Relaxed point defects in W2N3 (Cm)

Each is one defect in a periodic cell, named by the atoms that it adds and removes. Nearby atoms may have rearranged, and its site needn't be the most stable one. Unless it was free, the lattice is the bulk crystal's, which may come from another functional.

One interstitial H atom (HN24W16, net moment 0.8 μB), relaxed in r2SCAN with the lattice free:
41
Lattice="8.386 -0.0848 -10.2083 -12.5737 -4.178 15.2805 -18.3702 0.0969 10.2388" pbc="T T T"
N 2.534 -1.384 -3.75
N 0.133 -0.038 -3.737
N 0.903 -1.425 -1.211
W -4.978 0.005 0
W -2.442 -1.422 0.158
N -1.648 -2.926 1.319
N -4.135 -1.398 1.357
N -6.532 0.01 1.377
W -4.861 -0.172 2.671
N -3.269 -2.839 3.879
N -10.775 -1.377 3.926
N -5.794 -1.393 3.925
W -6.636 -2.801 5.228
W -9.128 -1.403 5.235
W -14.125 -1.384 5.257
N -8.354 -2.915 6.436
N -5.754 -4.247 6.458
N -10.824 -1.319 6.49
H -10.166 -2.278 8.087
N -7.557 -4.194 9.01
N -14.962 -2.789 8.996
N -9.969 -2.745 8.986
N -12.454 -1.338 9.012
W -10.87 -4.206 10.178
W -13.32 -2.776 10.307
W -18.307 -2.728 10.345
W -15.821 -1.353 10.347
N -15.016 -2.849 11.555
N -17.525 -1.258 11.589
W -10.845 -4.193 12.91
W -15.852 -4.148 12.941
N -19.235 -4.16 14.112
N -14.245 -4.161 14.119
N -16.657 -2.734 14.09
W -22.537 -4.155 15.322
W -20.008 -2.717 15.445
N -21.709 -2.798 16.666
W -22.538 -4.138 18.047
N -20.923 -4.129 19.197
W -24.231 -4.124 20.423
N -25.816 -4.107 21.779

One interstitial Li atom (LiN42W28), relaxed in r2SCAN with the lattice free:
71
Lattice="0.0008 -8.5941 -0.0005 -8.2992 0.0005 -5.0849 -7.4329 21.4853 -15.2561" pbc="T T T"
W -15.722 21.475 -20.331
N -14.893 11.521 -18.988
N -14.892 14.241 -18.987
N -14.807 17.172 -18.967
W -13.265 17.21 -17.612
N -11.528 11.432 -16.456
N -11.509 14.299 -16.45
N -11.604 17.166 -16.436
W -12.414 12.885 -15.252
W -9.911 17.178 -15.233
W -12.38 7.139 -15.113
W -12.373 10.025 -15.125
W -9.88 11.428 -15.124
W -9.883 14.322 -15.11
W -7.391 15.721 -15.13
W -7.386 18.627 -15.127
N -11.588 5.647 -13.897
N -11.497 8.582 -13.879
N -9.081 9.943 -13.897
N -11.59 11.519 -13.904
N -9.004 12.875 -13.881
N -9.086 15.81 -13.893
W -9.891 8.571 -12.524
W -7.401 12.884 -12.524
N -10.701 1.407 -11.382
N -10.78 4.295 -11.374
N -8.211 5.714 -11.37
N -10.707 7.153 -11.367
N -5.727 10.02 -11.37
N -8.211 11.454 -11.367
N -5.796 12.882 -11.354
N -5.719 15.756 -11.369
N -8.292 8.582 -11.347
W -9.106 4.284 -10.167
W -6.613 8.583 -10.159
W -9.068 1.438 -10.042
W -6.569 5.735 -10.047
W -9.066 7.135 -10.043
W -6.573 11.436 -10.04
N -8.194 -0.01 -8.8
N -8.279 2.93 -8.815
N -5.694 4.29 -8.807
N -8.273 5.647 -8.811
N -5.784 7.224 -8.813
N -5.782 9.944 -8.815
W -4.093 4.289 -7.452
W -9.021 -4.27 -7.442
W -6.584 -0.007 -7.437
N -7.463 -4.309 -6.266
N -7.396 -1.435 -6.282
N -4.979 -0.014 -6.268
N -7.402 1.415 -6.284
N -4.915 2.859 -6.303
N -4.905 5.711 -6.284
W -5.784 -4.313 -5.077
W -3.3 -0.01 -5.08
W -5.759 -1.459 -4.957
W -5.757 1.433 -4.96
W -3.262 2.834 -5.018
W -3.268 5.727 -4.964
N -4.942 -5.672 -3.741
N -4.966 -2.953 -3.731
N -2.469 -1.381 -3.725
N -4.876 -0.01 -3.715
N -2.484 1.362 -3.738
N -2.396 4.262 -3.729
Li -3.28 -5.758 -2.409
W -3.27 -0.1 -2.36
N -1.597 -5.729 -1.197
N -1.587 -2.882 -1.194
N -1.677 -0.014 -1.177

One interstitial B atom (BN42W28), relaxed in r2SCAN with the lattice free:
71
Lattice="-0.0083 -8.6221 -0.0415 -8.2805 -0.0323 -5.0691 -7.3792 21.4753 -15.1297" pbc="T T T"
W -15.614 18.607 -20.121
N -14.832 11.452 -18.898
N -14.827 14.185 -18.889
N -14.753 17.142 -18.879
W -13.158 17.159 -17.517
N -11.486 11.457 -16.371
N -11.503 14.323 -16.357
N -11.55 17.167 -16.353
W -9.866 17.171 -15.2
W -12.336 7.106 -15.064
W -12.324 10.007 -15.078
W -12.387 12.868 -15.148
W -9.854 11.445 -15.033
W -9.844 14.307 -15.009
W -7.35 15.708 -15.029
N -11.447 8.567 -13.853
N -9.054 9.921 -13.903
N -11.563 5.606 -13.837
N -11.557 11.496 -13.819
N -8.961 12.866 -13.784
N -9.062 15.821 -13.811
W -9.867 8.557 -12.51
W -7.358 12.853 -12.46
N -10.701 1.332 -11.346
N -10.747 4.222 -11.337
N -8.181 5.671 -11.316
N -10.679 7.127 -11.312
N -8.246 8.585 -11.348
N -5.678 10.012 -11.336
N -8.181 11.438 -11.312
N -5.77 12.908 -11.272
N -5.687 15.753 -11.279
W -9.086 4.234 -10.137
W -9.001 7.135 -10.075
W -6.565 8.582 -10.132
W -9.041 1.372 -10.05
W -6.552 5.74 -9.984
W -6.539 11.438 -9.996
N -8.15 -0.045 -8.828
N -8.248 2.826 -8.82
N -5.697 4.271 -8.772
N -5.75 7.225 -8.762
N -5.74 9.943 -8.782
N -8.411 5.726 -8.646
B -9.615 -2.361 -7.835
W -9.034 -4.607 -7.489
W -6.54 -0.029 -7.437
W -4.076 4.262 -7.415
N -7.488 -4.352 -6.293
N -7.369 -1.451 -6.283
N -7.372 1.391 -6.267
N -4.901 2.835 -6.268
N -4.89 5.704 -6.262
N -4.945 -0.029 -6.244
W -5.79 -4.347 -5.105
W -8.267 -0.028 -5.063
W -5.731 -1.489 -4.954
W -3.267 -0.064 -5.044
W -3.262 2.801 -4.955
W -3.242 5.685 -4.957
W -5.741 1.415 -4.938
N -4.972 -5.711 -3.762
N -4.943 -3 -3.759
N -4.85 -0.053 -3.696
N -2.455 1.308 -3.727
N -2.39 4.225 -3.72
N -2.32 -1.571 -3.624
W -3.329 0.101 -2.287
N -1.523 -2.697 -1.354
N -1.636 -5.804 -1.19
N -1.683 0.03 -1.162

One interstitial F atom (FN42W28), relaxed in r2SCAN with the lattice free:
71
Lattice="-0.0094 -8.616 -0.0253 -8.3131 -0.0242 -5.1304 -7.4399 21.4865 -15.2978" pbc="T T T"
N -14.929 11.456 -19.091
N -14.827 17.164 -19.059
N -14.917 14.207 -18.994
W -13.18 17.179 -17.694
N -11.531 11.412 -16.517
N -11.517 14.255 -16.529
N -11.609 17.166 -16.501
W -12.431 12.839 -15.318
W -9.929 17.16 -15.308
W -12.407 7.081 -15.229
W -12.411 9.99 -15.204
W -9.914 11.389 -15.171
W -7.434 12.873 -15.244
W -9.9 14.302 -15.179
W -7.395 18.627 -15.179
W -7.388 15.728 -15.13
N -11.631 5.588 -13.996
N -11.531 8.533 -13.986
N -9.117 9.9 -13.979
N -11.631 11.478 -13.964
N -9.123 15.802 -13.958
N -9.032 12.848 -13.932
W -9.945 8.555 -12.603
W -7.391 12.856 -12.555
N -10.752 1.368 -11.466
N -8.232 5.658 -11.476
N -10.766 7.122 -11.469
N -8.318 8.53 -11.491
N -10.833 4.243 -11.445
N -5.707 10.008 -11.425
N -8.232 11.416 -11.434
N -5.792 12.849 -11.393
N -5.682 15.735 -11.439
W -9.133 4.245 -10.265
W -6.602 8.524 -10.297
W -9.1 1.368 -10.179
W -9.094 7.048 -10.2
W -6.582 5.699 -10.131
W -6.595 11.413 -10.1
N -8.173 -0.247 -9.089
N -8.309 2.948 -8.953
N -5.717 4.247 -8.872
N -8.302 5.599 -8.922
N -5.823 7.2 -8.923
N -5.844 9.894 -8.866
W -6.896 0.127 -7.556
F -8.567 1.156 -7.617
W -9.095 -4.344 -7.519
W -4.137 4.262 -7.461
N -7.505 -4.349 -6.32
N -7.432 -1.377 -6.329
N -5.094 -0.002 -6.264
N -4.911 2.84 -6.276
N -4.931 5.708 -6.325
N -7.22 1.421 -6.078
W -5.812 -4.333 -5.119
W -3.336 -0.043 -5.131
W -5.782 -1.475 -5.011
W -3.26 2.82 -4.983
W -3.278 5.727 -4.999
W -5.71 1.418 -4.848
N -4.978 -2.969 -3.787
N -2.476 -1.401 -3.807
N -2.479 1.297 -3.789
N -2.373 4.28 -3.752
N -4.94 -5.658 -3.743
N -4.86 -0.08 -3.718
W -3.256 -0.05 -2.362
N -1.576 -5.74 -1.198
N -1.588 -2.899 -1.209
N -1.704 -0.05 -1.12

One interstitial O atom (N42OW28), relaxed in r2SCAN with the lattice free:
71
Lattice="0.0038 -8.602 -0.037 -8.2937 -0.0185 -5.1008 -7.4096 21.442 -15.2543" pbc="T T T"
N -14.864 14.2 -19.051
N -14.836 11.504 -19.003
N -14.765 17.109 -18.976
W -13.155 17.133 -17.633
N -11.474 11.422 -16.463
N -11.492 14.265 -16.489
N -11.566 17.158 -16.445
N -8.996 18.667 -16.205
W -12.398 12.844 -15.285
W -7.405 12.855 -15.277
W -12.362 7.096 -15.182
W -12.368 9.99 -15.157
W -7.388 15.707 -15.153
W -9.918 17.146 -15.212
W -9.901 11.448 -15.051
W -9.875 14.301 -15.141
W -7.357 18.616 -14.989
N -11.591 5.606 -13.961
N -11.503 8.537 -13.919
N -9.097 9.918 -13.866
N -11.628 11.494 -13.898
N -8.983 12.884 -13.888
N -9.08 15.776 -13.902
W -9.901 8.54 -12.552
W -7.366 12.864 -12.563
N -8.195 5.696 -11.482
N -10.707 1.379 -11.442
N -10.812 4.26 -11.439
N -10.725 7.126 -11.404
N -8.289 8.551 -11.395
N -5.684 9.976 -11.414
N -8.193 11.413 -11.433
N -5.763 12.861 -11.401
N -5.687 15.742 -11.386
W -9.093 4.247 -10.296
W -6.597 8.557 -10.207
W -9.061 1.385 -10.127
W -6.552 5.7 -10.147
W -9.062 7.095 -10.105
W -6.553 11.402 -10.104
N -8.206 5.556 -9.015
N -8.181 -0.063 -8.885
N -8.242 2.896 -8.907
N -5.695 4.259 -8.885
N -5.793 7.198 -8.859
N -5.795 9.91 -8.852
W -9.063 -4.531 -7.625
W -6.611 -0.064 -7.484
W -4.137 4.288 -7.476
N -7.589 -4.23 -6.259
N -7.418 -1.453 -6.275
N -5.01 -0.017 -6.317
N -7.407 1.4 -6.319
N -4.942 2.866 -6.318
N -4.929 5.717 -6.3
W -5.814 -4.306 -5.126
W -3.311 -0.016 -5.134
W -5.759 -1.46 -4.986
W -5.773 1.44 -4.994
W -3.276 2.824 -5.018
W -3.274 5.724 -4.991
N -4.966 -5.672 -3.799
N -4.954 -2.965 -3.78
N -2.5 -1.357 -3.811
N -2.471 1.329 -3.785
N -2.374 4.24 -3.804
N -4.871 -0.007 -3.749
W -3.284 0 -2.377
O -1.276 -2.655 -2.244
N -1.622 -5.712 -1.215
N -1.707 -0.009 -1.152

One interstitial C atom (CN42W28), relaxed in r2SCAN with the lattice free:
71
Lattice="0.0143 -8.6074 -0.0545 -8.3137 -0.0181 -5.0779 -7.4597 21.4354 -15.1332" pbc="T T T"
N -14.925 11.467 -18.933
N -14.903 14.174 -18.91
N -14.861 17.146 -18.887
C -11.625 14.474 -17.593
W -13.251 17.101 -17.571
N -11.549 11.414 -16.365
N -11.657 14.479 -16.276
N -11.673 17.177 -16.274
W -12.442 12.86 -15.151
W -9.953 17.157 -15.143
W -12.435 7.169 -14.972
W -12.406 10.01 -15.04
W -9.911 11.409 -15.043
W -9.907 14.312 -15.019
W -7.404 15.697 -15.045
W -7.434 18.606 -15.034
N -9.102 9.907 -13.857
N -11.605 5.614 -13.849
N -11.504 8.584 -13.798
N -11.618 11.499 -13.817
N -9.012 12.868 -13.814
N -9.106 15.786 -13.808
W -9.891 8.554 -12.478
W -7.387 12.859 -12.45
N -10.7 1.386 -11.409
N -8.198 5.683 -11.355
N -10.715 7.103 -11.358
N -10.796 4.243 -11.338
N -5.713 7.138 -11.296
N -8.277 8.549 -11.337
N -5.692 9.971 -11.314
N -8.212 11.441 -11.321
N -5.793 12.879 -11.278
W -9.103 4.252 -10.158
W -9.041 1.395 -10.087
W -6.612 8.567 -10.126
W -6.581 5.71 -10
W -9.068 7.098 -10.037
W -6.579 11.418 -9.988
N -8.19 -0.048 -8.842
N -8.281 2.9 -8.817
N -5.694 4.243 -8.779
N -8.295 5.614 -8.802
N -5.81 9.934 -8.759
N -5.839 7.213 -8.741
W -9.09 -4.319 -7.461
W -6.624 0.005 -7.441
W -4.112 4.264 -7.398
N -7.507 -4.307 -6.309
N -7.439 -1.423 -6.295
N -5.002 -0.007 -6.308
N -7.399 1.433 -6.272
N -4.912 5.7 -6.29
N -4.903 2.851 -6.161
W -3.284 -0.047 -5.15
W -8.292 -8.601 -5.128
W -5.843 -4.294 -5.119
W -5.767 -1.487 -5.014
W -3.268 5.685 -4.96
W -5.736 1.394 -4.922
W -3.205 2.779 -4.936
N -4.977 -2.984 -3.795
N -2.467 -1.402 -3.795
N -4.885 -0.137 -3.794
N -2.354 1.275 -3.812
N -2.366 4.254 -3.723
N -4.659 -6.081 -3.318
W -3.193 -0.179 -2.44
N -1.601 -5.723 -1.22
N -1.606 -2.864 -1.23
N -1.702 0.029 -1.164

One interstitial Be atom (BeN42W28, net moment 1.3 μB), relaxed in r2SCAN with the lattice free:
71
Lattice="0.0019 -8.6096 0.0084 -8.284 0.0069 -5.0787 -7.3987 -21.5073 -15.2401" pbc="T T T"
N -14.847 -20.137 -18.954
N -14.768 -25.814 -18.914
N -14.851 -22.853 -18.941
W -13.157 -25.799 -17.578
N -11.555 -25.794 -16.417
N -11.49 -22.918 -16.426
N -11.496 -20.064 -16.425
W -9.878 -25.783 -15.229
W -12.388 -21.49 -15.217
W -7.405 -21.501 -15.211
W -7.367 -27.261 -15.075
W -9.86 -22.933 -15.08
W -9.865 -20.057 -15.08
W -12.344 -18.633 -15.104
W -12.335 -15.73 -15.119
W -7.362 -24.37 -15.023
N -9.075 -24.432 -13.857
N -11.573 -20.128 -13.865
N -9.084 -18.549 -13.871
N -11.467 -17.18 -13.881
N -11.563 -14.242 -13.877
N -8.982 -21.495 -13.844
W -7.374 -21.501 -12.506
W -9.89 -17.195 -12.514
N -5.691 -24.374 -11.357
N -5.694 -18.626 -11.351
N -8.273 -17.202 -11.354
N -8.201 -14.314 -11.359
N -10.7 -10.018 -11.359
N -5.775 -21.489 -11.329
N -8.189 -20.074 -11.329
N -10.707 -15.774 -11.35
N -10.762 -12.894 -11.328
W -6.592 -17.195 -10.163
W -9.084 -12.884 -10.139
W -9.058 -10.03 -10.056
W -6.548 -20.04 -10.014
W -9.059 -15.761 -10.047
W -6.552 -14.336 -10.049
N -5.769 -18.538 -8.805
N -5.754 -15.819 -8.803
N -8.241 -14.304 -8.821
N -5.688 -12.89 -8.792
N -8.26 -11.486 -8.755
N -8.176 -8.599 -8.805
W -6.513 -8.474 -7.472
W -9.088 -4.559 -7.454
W -4.087 -12.895 -7.416
Be -8.628 -10.671 -7.34
N -4.902 -14.326 -6.264
N -4.913 -11.475 -6.266
N -7.459 -10.033 -6.299
N -7.399 -7.164 -6.253
N -4.985 -8.612 -6.249
N -7.513 -4.295 -6.208
W -3.298 -8.606 -5.063
W -5.796 -4.296 -5.06
W -3.263 -14.356 -4.945
W -3.262 -11.457 -4.939
W -5.771 -10.065 -4.95
W -5.757 -7.151 -4.942
N -2.373 -12.91 -3.701
N -2.459 -9.961 -3.715
N -4.88 -8.614 -3.705
N -2.474 -7.242 -3.727
N -4.958 -5.657 -3.724
N -4.967 -2.929 -3.721
W -3.306 -8.587 -2.334
N -1.684 -8.605 -1.155
N -1.505 -2.834 -1.207
N -1.639 -5.787 -1.143

One interstitial S atom (N42SW28), relaxed in r2SCAN with the lattice free:
71
Lattice="0.0032 -8.612 -0.0397 -8.2968 -0.02 -5.1369 -7.4107 21.4636 -15.3579" pbc="T T T"
W -15.695 12.845 -20.517
N -14.853 14.205 -19.19
N -14.824 11.506 -19.141
N -14.755 17.117 -19.092
W -13.135 17.161 -17.761
N -11.457 11.458 -16.565
N -11.492 14.293 -16.604
N -11.556 17.183 -16.553
N -9.018 18.723 -16.281
W -12.399 12.861 -15.391
W -12.359 7.109 -15.291
W -12.361 10.008 -15.273
W -9.913 17.18 -15.305
W -9.874 14.317 -15.235
W -7.384 15.717 -15.23
W -9.901 11.468 -15.123
W -7.35 18.623 -15.07
N -11.602 5.614 -14.064
N -11.505 8.554 -14.029
N -11.64 11.509 -13.999
N -8.972 12.901 -13.981
N -9.087 15.798 -13.994
N -9.096 9.931 -13.936
W -9.908 8.559 -12.652
W -7.351 12.874 -12.666
N -10.819 4.249 -11.55
N -8.182 5.697 -11.6
N -10.718 1.368 -11.532
N -10.746 7.132 -11.515
N -8.275 8.575 -11.512
N -5.665 9.987 -11.503
N -8.181 11.423 -11.54
N -5.749 12.878 -11.49
N -5.668 15.768 -11.471
W -9.095 4.24 -10.41
W -6.537 5.719 -10.252
W -9.058 7.115 -10.27
W -6.588 8.568 -10.297
W -9.055 1.381 -10.233
W -6.546 11.42 -10.201
N -8.215 5.594 -9.153
N -8.173 -0.073 -8.996
N -8.235 2.879 -9.044
N -5.702 4.271 -8.972
N -5.794 7.215 -8.942
N -5.794 9.924 -8.929
S -9.259 -2.47 -7.561
W -6.58 -0.021 -7.554
W -9.083 3.975 -7.65
W -4.153 4.292 -7.538
N -5.005 -0.021 -6.366
N -7.407 1.402 -6.364
N -4.949 2.869 -6.366
N -7.578 -4.282 -6.251
N -7.389 -1.435 -6.302
N -4.941 5.708 -6.345
W -5.812 -4.327 -5.154
W -3.307 -0.029 -5.18
W -3.273 2.814 -5.082
W -3.27 5.713 -5.058
W -5.751 -1.47 -5.021
W -5.768 1.437 -5.035
N -2.488 -1.399 -3.885
N -2.366 4.213 -3.881
N -4.952 -5.689 -3.84
N -4.939 -2.979 -3.818
N -4.856 -0.02 -3.78
N -2.458 1.315 -3.824
W -3.315 0.067 -2.396
N -1.636 -5.709 -1.178
N -1.717 -0.004 -1.142

One interstitial P atom (N42PW28, net moment 1.5 μB), relaxed in r2SCAN with the lattice free:
71
Lattice="-0.0252 -8.6346 -0.0124 -8.3048 -0.0316 -5.1487 -7.3861 21.5427 -15.3954" pbc="T T T"
N -14.873 11.528 -19.245
N -14.862 14.243 -19.218
N -14.77 17.218 -19.199
W -13.235 17.075 -17.787
N -11.382 14.347 -16.58
N -11.616 17.243 -16.525
N -11.55 11.358 -16.445
W -12.372 12.897 -15.377
W -9.889 17.242 -15.375
W -12.363 7.14 -15.253
W -9.866 11.455 -15.255
W -7.356 15.789 -15.283
W -7.365 18.697 -15.297
W -12.391 9.994 -15.159
W -9.838 14.403 -15.169
N -9.07 9.978 -14.051
N -11.577 5.638 -14.035
N -11.48 8.565 -13.981
N -11.562 11.528 -14.006
N -8.958 12.913 -14.023
N -9.024 15.898 -14.022
W -9.871 8.622 -12.669
W -7.347 12.898 -12.656
N -10.678 1.432 -11.476
N -10.776 4.232 -11.518
N -8.17 5.699 -11.506
N -10.661 7.146 -11.543
N -5.705 7.14 -11.45
N -8.268 8.613 -11.47
N -8.161 11.478 -11.481
N -5.74 12.909 -11.462
N -5.651 10.005 -11.414
W -9.088 4.271 -10.298
W -6.596 8.602 -10.256
W -9.053 1.432 -10.154
W -9.034 7.13 -10.189
W -6.553 5.731 -10.148
W -6.539 11.466 -10.135
N -8.215 -0.045 -8.942
N -8.28 2.929 -8.926
N -5.688 4.288 -8.914
N -8.279 5.637 -8.939
N -5.79 7.229 -8.901
N -5.814 9.969 -8.869
W -9.111 -4.333 -7.553
W -6.619 -0.024 -7.553
W -4.081 4.279 -7.555
N -7.515 -4.336 -6.366
N -7.474 -1.453 -6.399
N -4.989 -0.025 -6.426
N -7.425 1.416 -6.372
N -4.905 2.864 -6.363
N -4.909 5.714 -6.398
W -8.325 -8.638 -5.165
W -5.818 -4.342 -5.171
W -3.281 0.004 -5.224
W -5.816 -1.491 -5.148
W -5.781 1.445 -5.078
W -3.235 5.731 -5.123
W -3.26 2.857 -5.027
N -2.437 -1.439 -3.904
N -4.979 -0.031 -3.911
N -5.004 -5.711 -3.833
N -5.006 -2.995 -3.824
N -2.38 4.321 -3.812
N -2.477 1.372 -3.725
W -4.063 -1.358 -2.916
P -2.923 0.661 -2.265
N -1.617 -5.723 -1.187
N -1.632 -2.872 -1.219
N -1.746 0.108 -1.174
